Relaxed surfaces of Ag10Te (I4/mmm)

Miller indices refer to the conventional cell with roughly a = 4.1 Å, c = 48.2 Å. A slab's termination, or an adsorbate's site, needn't be the most stable one. Unless it was free, the lattice is the bulk crystal's, which may come from another functional.

A (001) slab (20 Ag and 2 Te atoms), relaxed in r2SCAN+rVV10 with the first 12 atoms held:
22
Lattice="4.1362 0 0 0 4.1362 0 0 0 36.4257" pbc="T T F"
Ag 2.068 0 13.302
Ag 0 2.068 13.302
Ag 0 0 15.297
Ag 2.068 2.068 15.293
Ag 2.068 0 17.292
Ag 0 2.068 17.292
Ag 0 0 19.275
Ag 2.068 2.068 19.275
Ag 2.068 0 21.264
Ag 0 2.068 21.264
Ag 0 0 23.253
Ag 2.068 2.068 23.253
Te 0 0 7.34
Ag 2.068 0 9.184
Ag 0 2.068 9.184
Te 2.068 2.068 11.274
Ag 2.068 0 25.244
Ag 0 2.068 25.244
Ag 0 0 27.248
Ag 2.068 2.068 27.246
Ag 2.068 0 29.207
Ag 0 2.068 29.207
